Relaxed structures from a DFT study of Ga on Al's site at the threading screw (c-type) dislocation in AlN (P63mc)

They can include metastable forms and reference structures, such as a clean host or a free molecule. Learned potentials proposed many of the starting structures, and made any amorphous part.

The defect in the dipole's cell (Al335GaN336, charge -2), relaxed in r2SCAN:
672
Lattice="17.0646 -18.8737 2.4891 20.2065 18.8737 -2.4891 0 0 9.9566" pbc="T T T"
N 26.644 11.689 -1.409
N 17.377 11.67 -1.315
N 15.836 14.33 -1.283
N 20.46 11.691 -1.192
N 23.552 11.698 -1.225
N 18.91 14.403 -1.079
Al 14.229 9.892 -1.019
N 22.008 14.404 -1.032
Al 26.668 9.882 -0.869
Al 15.801 7.223 -0.82
Al 25.11 7.196 -0.752
Al 17.351 9.883 -0.757
Al 15.789 12.545 -0.809
N 20.452 17.106 -0.77
Al 23.558 9.89 -0.685
Al 25.117 12.579 -0.664
Al 17.348 4.503 -0.557
Al 18.901 7.188 -0.645
Al 22.008 7.187 -0.623
Al 20.453 9.886 -0.646
Al 18.896 12.585 -0.607
Al 22.005 12.585 -0.56
Al 20.456 4.493 -0.473
Al 23.571 4.487 -0.538
Al 17.328 15.274 -0.484
Al 20.446 15.277 -0.367
Al 18.906 1.808 -0.238
N 34.397 1.819 -0.226
N 4.913 4.507 -0.097
Al 1.8 0.885 0.11
Al 4.896 0.884 0.105
N 31.278 1.888 0.14
N 7.979 4.615 0.104
Al 14.119 -0.92 0.202
Al 26.568 -0.941 0.197
Al 35.962 0.883 0.16
N 9.333 2.075 0.182
N 32.86 4.549 0.234
Al 7.939 0.928 0.262
Al 32.808 0.905 0.315
N 9.597 7.207 0.404
Al 15.771 -3.577 0.497
Al 25.085 -3.592 0.489
Al 6.451 3.598 0.492
N 11.158 9.895 0.541
N 11.068 -4.496 0.61
Al 29.642 -1.42 0.563
N 11.156 4.503 0.594
N 29.777 -4.527 0.651
Al 11.063 1.502 0.68
N 29.717 4.523 0.676
Al 12.668 -3.524 0.831
Al 7.979 6.352 0.812
N 12.708 7.203 0.763
Al 26.606 -6.339 0.874
Al 28.079 -3.751 0.883
Al 31.331 3.568 0.932
Al 9.446 3.773 0.89
N 28.184 7.203 0.878
N 14.259 9.9 0.883
N 31.453 -1.935 1.032
N 12.871 1.962 1.043
N 26.631 9.884 1.031
N 7.98 -4.482 1.068
N 26.594 4.516 1.094
N 14.279 4.553 1.099
N 15.815 7.209 1.081
N 25.073 7.2 1.145
N 17.362 9.895 1.141
N 15.81 12.599 1.083
Al 11.133 -6.282 1.188
N 9.563 -1.736 1.236
N 28.149 1.801 1.157
Al 11.117 6.307 1.17
N 23.538 9.901 1.215
N 25.092 12.599 1.238
Al 9.572 -8.988 1.327
Al 29.737 -6.286 1.268
N 17.343 4.472 1.343
Al 29.777 6.285 1.286
N 18.9 7.18 1.255
N 21.99 7.186 1.278
Al 12.673 9.004 1.318
N 20.45 9.894 1.255
N 18.909 12.605 1.292
N 21.999 12.603 1.339
N 4.903 -4.473 1.36
N 20.439 4.472 1.428
N 23.533 4.478 1.365
N 17.362 15.315 1.409
Al 9.566 -3.618 1.524
N 6.43 -1.774 1.542
N 25.063 1.776 1.529
Al 28.19 3.631 1.526
Al 28.22 8.982 1.471
Al 14.22 11.7 1.479
N 20.454 15.304 1.531
Al 8.017 -6.3 1.561
Al 31.308 -3.622 1.615
N 15.768 1.749 1.58
Al 12.703 3.684 1.563
Al 14.235 6.346 1.578
Al 26.654 6.302 1.631
Al 15.785 9.009 1.626
N 3.352 -1.769 1.687
N 34.385 -1.752 1.673
N 18.877 1.767 1.663
N 21.982 1.768 1.66
Al 25.102 8.985 1.721
Al 26.652 11.652 1.675
Al 17.334 6.296 1.815
Al 18.894 8.987 1.805
Al 22.001 8.987 1.838
Al 17.339 11.69 1.76
Al 15.764 14.399 1.755
Al 6.468 -3.609 1.93
Al 15.773 3.607 1.916
Al 25.111 3.601 1.933
Al 20.446 6.289 1.91
Al 23.554 6.289 1.852
Al 20.445 11.686 1.884
Al 23.553 11.684 1.853
N 17.299 -0.93 1.988
N 20.415 -0.926 1.967
N 23.507 -0.936 1.981
N 1.798 0.925 2.01
N 4.901 0.931 2.011
Al 18.883 14.385 2.002
Al 22 14.38 2.046
Al 3.355 -3.6 2.092
N 14.094 -0.974 2.122
N 26.527 -0.959 2.056
N 7.945 0.943 2.127
Al 29.405 0.874 2.057
N 35.953 0.933 2.056
Al 18.886 3.599 2.07
Al 22 3.595 2.075
Al 7.88 -0.884 2.239
N 29.443 -0.849 2.238
Al 10.668 -0.712 2.214
Al 14.139 0.948 2.19
Al 26.571 0.875 2.171
N 32.777 0.949 2.234
N 18.87 -14.374 2.347
N 18.87 -3.611 2.254
N 21.982 -3.618 2.261
Al 32.7 -0.962 2.288
Al 17.319 0.911 2.333
Al 23.545 0.905 2.325
Al 20.439 17.074 2.298
N 15.752 -14.367 2.446
N 20.428 -6.297 2.435
N 15.753 -3.615 2.392
N 25.093 -3.633 2.394
Al 1.792 -0.909 2.397
Al 4.89 -0.911 2.353
Al 35.936 -0.907 2.398
Al 20.437 0.908 2.355
N 10.973 1.004 2.443
N 6.471 3.621 2.397
N 17.318 -11.683 2.527
N 20.426 -11.679 2.493
N 18.874 -8.988 2.525
N 17.32 -6.296 2.495
N 23.542 -6.31 2.523
N 23.521 -11.648 2.61
N 15.771 -8.992 2.642
N 21.979 -8.981 2.553
N 14.211 -11.658 2.708
N 25.099 -8.999 2.731
N 14.211 -6.333 2.699
N 12.639 -3.676 2.737
N 28.193 -3.695 2.729
Al 15.743 -1.766 2.73
Al 18.871 -1.78 2.658
Al 21.976 -1.783 2.662
Al 3.346 1.781 2.692
N 9.55 3.697 2.75
N 8.023 6.325 2.712
N 26.649 -6.328 2.771
Al 25.057 -1.786 2.76
Al 6.431 1.786 2.787
Al 34.378 1.757 2.824
N 31.308 3.718 2.826
Al 17.314 -15.295 2.896
Al 20.418 -15.295 2.87
N 12.646 -8.982 2.897
Al 20.432 -4.477 2.905
Al 18.874 -12.597 3.045
N 11.082 -11.663 3.008
Al 17.331 -4.476 2.967
Al 23.537 -4.484 2.979
Al 28.134 -1.81 2.988
Al 4.903 4.485 2.979
Al 14.208 -15.296 3.069
Al 21.969 -12.586 3.088
Al 20.427 -9.886 3.112
Al 18.884 -7.183 3.072
Al 21.979 -7.176 3.093
N 11.086 -6.296 3.09
Al 9.49 1.853 3.056
N 11.158 6.277 3.071
Al 15.772 -12.595 3.151
Al 17.334 -9.897 3.154
Al 23.515 -9.868 3.224
N 9.534 -8.981 3.225
Al 15.793 -7.2 3.201
N 29.788 -6.26 3.17
Al 14.245 -4.534 3.182
Al 26.627 -4.502 3.248
Al 7.974 4.525 3.235
N 29.735 6.309 3.186
N 12.711 8.968 3.219
Al 14.233 -9.883 3.338
Al 25.077 -7.192 3.267
Al 12.727 -1.955 3.322
Al 32.894 4.543 3.288
Al 12.677 -12.571 3.399
N 9.425 -3.721 3.393
Al 31.358 1.978 3.409
N 28.056 3.749 3.407
N 28.191 8.997 3.37
N 14.272 11.663 3.376
Al 26.636 -9.869 3.473
Al 12.681 -7.198 3.487
N 7.957 -6.325 3.462
N 31.329 -3.452 3.548
N 12.67 3.526 3.46
N 14.249 6.271 3.473
N 26.601 6.342 3.531
Al 9.565 7.196 3.475
N 15.811 8.971 3.525
Al 11.123 -9.892 3.634
Al 28.194 -7.168 3.573
N 25.079 9.002 3.62
Al 11.126 9.894 3.62
N 26.637 11.675 3.575
N 15.887 14.32 3.636
Al 11.102 -4.511 3.677
Al 29.722 -4.436 3.744
N 29.621 1.449 3.726
Al 11.073 4.5 3.691
Al 29.741 4.49 3.747
N 17.348 6.266 3.714
N 18.912 8.966 3.704
N 21.999 8.983 3.739
N 17.387 11.655 3.654
Al 9.567 -7.207 3.847
N 6.43 -3.574 3.839
N 10.963 -1.369 3.809
N 15.785 3.562 3.807
N 25.064 3.577 3.843
N 20.445 6.27 3.81
N 23.532 6.279 3.755
N 20.464 11.687 3.785
N 23.551 11.701 3.753
Al 12.663 7.193 3.852
Al 28.215 7.197 3.948
N 18.928 14.39 3.902
N 22.018 14.403 3.946
N 3.341 -3.571 3.992
N 26.552 0.854 4.028
N 18.884 3.571 3.968
N 21.978 3.57 3.974
Al 14.227 9.883 3.963
N 7.903 -0.866 4.085
N 14.128 0.867 4.105
Al 26.662 9.875 4.113
Al 15.811 12.54 4.149
Al 7.967 -4.594 4.184
Al 9.287 -2.053 4.217
N 32.801 -0.84 4.224
N 17.309 0.877 4.226
N 23.516 0.872 4.225
Al 27.963 2.036 4.186
Al 14.2 4.49 4.154
Al 26.609 4.582 4.217
Al 15.778 7.19 4.158
Al 25.09 7.216 4.229
Al 17.347 9.869 4.218
N 20.496 17.107 4.2
N 1.797 -0.876 4.294
N 4.882 -0.876 4.252
N 35.963 -0.865 4.287
N 20.424 0.878 4.254
Al 12.468 1.77 4.264
Al 18.89 7.181 4.331
Al 20.449 9.883 4.332
Al 23.552 9.896 4.294
Al 25.118 12.581 4.314
Al 4.9 -4.503 4.439
Al 17.318 4.492 4.419
Al 23.545 4.494 4.444
Al 21.997 7.189 4.356
Al 18.901 12.575 4.371
Al 22.007 12.585 4.418
Al 20.439 4.492 4.505
Al 17.355 15.268 4.484
N 15.806 -1.822 4.625
N 18.89 -1.811 4.557
N 21.995 -1.815 4.562
Al 31.245 -1.751 4.646
N 3.377 1.81 4.592
Al 15.713 1.804 4.6
Al 25.094 1.79 4.648
Al 20.461 15.277 4.606
Al 6.43 -1.808 4.679
N 25.113 -1.823 4.662
Al 34.369 -1.788 4.699
N 6.514 1.808 4.689
Al 18.869 1.805 4.733
Al 21.989 1.802 4.74
N 34.435 1.831 4.724
N 17.315 -15.261 4.796
N 20.426 -15.262 4.771
N 20.441 -4.5 4.806
N 28.227 -1.96 4.825
Al 3.344 -1.806 4.771
N 18.878 -12.578 4.946
N 17.333 -4.505 4.867
N 23.561 -4.51 4.881
N 9.694 1.856 4.913
N 4.936 4.497 4.881
N 14.198 -15.258 4.966
N 21.985 -12.572 4.989
N 20.436 -9.884 5.014
N 18.885 -7.194 4.973
N 21.994 -7.191 4.994
Al 20.448 -0.885 5.046
N 15.763 -12.573 5.051
N 17.33 -9.894 5.054
N 23.541 -9.879 5.123
N 15.791 -7.222 5.1
N 14.269 -4.611 5.078
N 26.68 -4.551 5.14
Al 26.753 -0.954 5.144
Al 17.352 -0.881 5.061
Al 23.559 -0.884 5.067
Al 1.812 0.886 5.088
Al 4.93 0.881 5.094
Al 35.978 0.887 5.137
N 8.054 4.513 5.125
Al 17.301 -17.094 5.203
N 14.214 -9.868 5.237
N 25.107 -7.214 5.164
N 12.915 -2.072 5.154
Al 14.31 -0.925 5.23
Al 8.124 0.923 5.191
N 31.505 2.066 5.249
N 32.894 4.611 5.186
N 12.659 -12.523 5.291
Al 18.895 -3.577 5.334
Al 22.001 -3.579 5.337
Al 32.909 0.938 5.337
Al 18.869 -14.396 5.425
N 26.669 -9.891 5.371
N 12.652 -7.199 5.389
N 9.608 7.19 5.372
Al 15.764 -14.399 5.524
N 11.092 -9.879 5.534
N 28.241 -7.209 5.471
Al 20.439 -6.275 5.514
Al 15.797 -3.593 5.458
Al 25.112 -3.584 5.476
Al 6.474 3.58 5.486
N 11.155 9.872 5.518
Al 17.33 -11.698 5.605
Al 20.424 -11.688 5.571
Al 18.885 -8.985 5.602
Al 21.978 -8.975 5.634
Al 17.345 -6.284 5.569
Al 23.543 -6.278 5.604
N 11.091 -4.497 5.575
N 29.845 -4.508 5.643
N 11.177 4.499 5.584
Al 23.512 -11.67 5.697
Al 15.798 -8.999 5.722
N 9.54 -7.194 5.747
Al 11.187 -1.497 5.657
Al 29.789 1.29 5.721
N 29.719 4.523 5.65
N 12.704 7.186 5.749
Al 14.237 -11.67 5.783
Al 25.082 -8.987 5.81
Al 14.271 -6.346 5.792
Al 26.642 -6.298 5.844
Al 28.203 -3.545 5.813
Al 9.577 3.529 5.811
Al 8.017 6.295 5.783
N 28.181 7.218 5.849
Al 12.803 -3.769 5.866
N 14.262 9.873 5.861
Al 12.679 -8.994 5.975
N 9.378 -1.957 6.028
N 27.987 1.929 6.002
Al 31.4 3.734 5.974
N 14.267 4.484 6.036
N 26.642 9.907 6.013
Al 11.12 -11.682 6.091
N 7.969 -4.548 6.088
N 26.605 4.549 6.116
N 15.811 7.183 6.053
N 25.074 7.215 6.128
N 17.374 9.862 6.117
N 15.857 12.517 6.05
Al 11.131 -6.3 6.154
Al 29.743 -6.278 6.247
N 12.685 1.74 6.202
Al 11.113 6.285 6.161
N 18.905 7.171 6.232
N 20.457 9.888 6.233
N 23.543 9.907 6.194
N 25.105 12.61 6.214
Al 9.573 -8.993 6.302
N 4.905 -4.468 6.338
N 17.345 4.473 6.322
N 23.539 4.473 6.343
Al 29.77 6.3 6.252
N 21.994 7.184 6.257
Al 12.674 8.987 6.297
N 18.923 12.587 6.273
N 22.009 12.603 6.318
N 20.445 4.469 6.406
Al 28.225 8.995 6.45
Al 14.235 11.672 6.446
N 17.384 15.284 6.396
Al 9.546 -3.678 6.548
N 31.647 -1.912 6.471
N 25.103 1.741 6.548
N 15.816 1.775 6.504
Al 12.681 3.621 6.493
Al 14.23 6.301 6.532
N 20.475 15.3 6.506
Al 8.012 -6.34 6.564
Al 31.382 -3.707 6.641
N 34.536 -1.773 6.593
N 6.483 -1.745 6.575
N 18.895 1.769 6.635
N 21.998 1.765 6.642
Al 28.196 3.637 6.575
Al 26.657 6.328 6.626
Al 15.787 8.987 6.6
N 3.378 -1.765 6.671
Al 25.109 9 6.702
Al 17.365 11.645 6.741
Al 26.676 11.686 6.653
Al 17.338 6.293 6.793
Al 23.56 6.288 6.831
Al 18.904 8.973 6.785
Al 22.008 8.985 6.817
Al 23.566 11.69 6.831
Al 15.846 14.268 6.773
Al 6.476 -3.604 6.909
N 20.446 -0.926 6.946
Ga 30.167 -0.63 6.946
Al 15.78 3.61 6.893
Al 25.122 3.589 6.908
Al 20.452 6.285 6.889
Al 20.459 11.679 6.863
N 17.346 -0.929 6.966
N 23.56 -0.937 6.963
N 1.825 0.928 6.989
N 4.945 0.933 6.989
N 35.989 0.935 7.042
Al 18.893 3.599 7.045
Al 18.911 14.371 6.976
Al 22.018 14.379 7.023
N 17.326 -17.059 7.103
Al 3.364 -3.598 7.074
N 26.758 -1.001 7.063
N 14.304 -0.938 7.094
Al 26.743 0.91 7.149
N 8.151 0.977 7.112
Al 22.008 3.593 7.056
N 18.887 -3.612 7.234
N 21.998 -3.619 7.237
Al 8.113 -0.945 7.181
Al 11.573 0.726 7.183
Al 14.365 0.888 7.204
N 32.907 0.94 7.2
N 18.88 -14.375 7.326
Al 4.934 -0.908 7.335
Al 33.048 -0.901 7.302
Al 17.358 0.912 7.307
Al 20.455 0.908 7.334
Al 23.572 0.903 7.31
Al 20.478 17.065 7.288
N 15.764 -14.362 7.424
N 20.437 -6.3 7.414
N 15.777 -3.618 7.364
N 25.116 -3.635 7.371
N 11.281 -0.991 7.414
Al 1.825 -0.907 7.376
Al 36.016 -0.908 7.387
N 6.492 3.618 7.381
N 17.325 -11.681 7.506
N 20.436 -11.684 7.472
N 18.881 -8.99 7.503
N 21.989 -8.99 7.533
N 17.33 -6.299 7.471
N 23.55 -6.309 7.504
N 23.545 -11.68 7.593
N 15.778 -8.986 7.622
Al 18.9 -1.781 7.64
Al 22.007 -1.784 7.637
N 14.224 -11.638 7.683
N 25.103 -9.009 7.707
N 26.659 -6.35 7.734
N 14.227 -6.319 7.692
N 12.697 -3.691 7.725
N 28.236 -3.708 7.711
Al 25.136 -1.777 7.696
Al 3.374 1.783 7.666
Al 6.503 1.769 7.723
N 9.606 3.68 7.716
N 8.035 6.335 7.675
Al 20.431 -15.296 7.847
Al 15.817 -1.783 7.75
N 29.72 1.241 7.773
Al 34.425 1.783 7.831
N 31.343 3.735 7.842
Al 17.323 -15.294 7.874
N 12.649 -8.973 7.875
Al 17.345 -4.482 7.942
Al 20.445 -4.478 7.883
Al 14.216 -15.28 8.035
Al 18.88 -12.597 8.024
N 11.088 -11.652 7.993
Al 23.549 -4.479 7.959
Al 12.758 -1.846 8.027
Al 4.915 4.479 7.96
Al 15.778 -12.589 8.127
Al 21.979 -12.596 8.07
Al 17.338 -9.895 8.134
Al 20.432 -9.89 8.091
Al 18.89 -7.184 8.051
Al 21.986 -7.181 8.071
N 11.091 -6.271 8.055
N 29.781 -6.324 8.146
N 11.161 6.298 8.062
Al 23.526 -9.888 8.2
N 9.538 -8.962 8.204
Al 15.803 -7.196 8.188
Al 25.081 -7.201 8.238
Al 14.274 -4.519 8.21
Al 26.638 -4.53 8.185
Al 28.199 -1.939 8.215
Al 31.31 1.889 8.229
Al 8.002 4.538 8.164
N 29.736 6.311 8.152
N 12.711 8.98 8.197
Al 14.24 -9.87 8.318
Al 9.517 1.958 8.305
Al 32.918 4.538 8.302
N 28.193 8.994 8.349
N 14.266 11.668 8.347
Al 12.7 -12.534 8.383
Al 26.635 -9.889 8.449
N 9.578 -3.519 8.446
N 12.821 3.724 8.363
N 14.289 6.327 8.433
Al 12.684 -7.187 8.461
N 7.998 -6.266 8.459
N 31.446 -3.806 8.492
N 28.172 3.602 8.467
N 26.632 6.304 8.519
Al 9.566 7.2 8.459
N 15.82 8.992 8.501
Al 11.124 -9.879 8.615
Al 28.187 -7.198 8.556
N 25.09 8.993 8.599
Al 11.123 9.89 8.599
Al 11.175 -4.493 8.673
Al 29.758 -4.525 8.719
N 29.924 -1.351 8.673
Al 11.144 4.513 8.65
Al 29.79 4.507 8.738
N 17.36 6.277 8.695
N 23.543 6.274 8.731
N 18.915 8.973 8.686
N 22.002 8.982 8.718
Al 9.584 -7.187 8.838
N 6.462 -3.559 8.8
N 11.281 1.376 8.783
N 15.817 3.576 8.803
N 25.087 3.564 8.801
N 20.454 6.271 8.789
Al 12.679 7.208 8.818
N 18.905 3.572 8.945
Al 28.225 7.192 8.935
N 3.363 -3.57 8.972
N 21.997 3.57 8.954
Al 8.049 -4.486 9.142
Al 31.571 -2.039 9.146
N 8.122 -0.863 9.096
N 33.008 -0.865 9.145
N 26.713 0.847 9.057
N 14.341 0.871 9.05
Al 28.426 1.767 9.133
N 4.941 -0.874 9.228
N 17.364 0.878 9.207
N 20.451 0.878 9.232
N 23.559 0.871 9.203
Al 12.959 2.057 9.188
Al 26.668 4.503 9.166
Al 14.28 4.596 9.152
Al 9.783 -1.767 9.258
N 1.828 -0.879 9.275
N 36.014 -0.88 9.288
Al 4.931 -4.492 9.414
N 18.862 -1.809 9.54
N 21.969 -1.817 9.534
Al 6.538 -1.801 9.595
N 25.043 -1.843 9.585
N 3.355 1.812 9.565
N 6.44 1.825 9.619
Al 15.817 1.811 9.64
Al 25.177 1.791 9.582
N 20.439 -15.261 9.747
Al 3.384 -1.806 9.742
N 15.727 -1.806 9.652
Al 34.446 -1.812 9.732
Al 22.021 1.801 9.715
N 17.327 -15.256 9.774
N 17.307 -4.496 9.845
N 20.426 -4.5 9.784
N 14.215 -15.246 9.938
N 18.879 -12.575 9.924
N 23.537 -4.515 9.859
N 12.546 -1.852 9.885
N 15.768 -12.565 10.028
N 21.989 -12.577 9.969
N 17.324 -9.883 10.033
N 20.432 -9.885 9.992
N 18.874 -7.19 9.952
N 21.983 -7.193 9.971
N 27.944 -2.102 10.037
Al 20.429 -0.885 10.024
Al 23.525 -0.888 10.034
N 23.535 -9.885 10.097
N 15.766 -7.191 10.085
N 25.085 -7.236 10.138
N 26.602 -4.628 10.08
N 14.189 -4.51 10.1
Al 17.314 -0.879 10.05
Al 17.327 -17.087 10.183
N 14.212 -9.862 10.217
N 12.669 -12.525 10.28
Al 18.879 -3.576 10.311
Al 21.984 -3.579 10.316
Al 18.878 -14.393 10.403
N 26.664 -9.893 10.351
N 12.638 -7.188 10.358
Al 15.776 -14.389 10.5
Al 20.427 -11.688 10.549
N 11.092 -9.873 10.512
N 28.223 -7.217 10.459
Al 20.431 -6.274 10.491
Al 17.331 -11.69 10.584
Al 18.881 -8.981 10.581
Al 21.975 -8.976 10.609
Al 17.333 -6.275 10.552
Al 23.531 -6.284 10.578
Al 23.516 -11.673 10.667
Al 15.789 -8.981 10.702
N 9.542 -7.185 10.734
Al 14.242 -11.664 10.767
Al 25.072 -8.999 10.787
Al 14.23 -6.291 10.764
Al 12.677 -8.982 10.953
Al 11.123 -11.679 11.064
N 17.312 -17.06 12.083
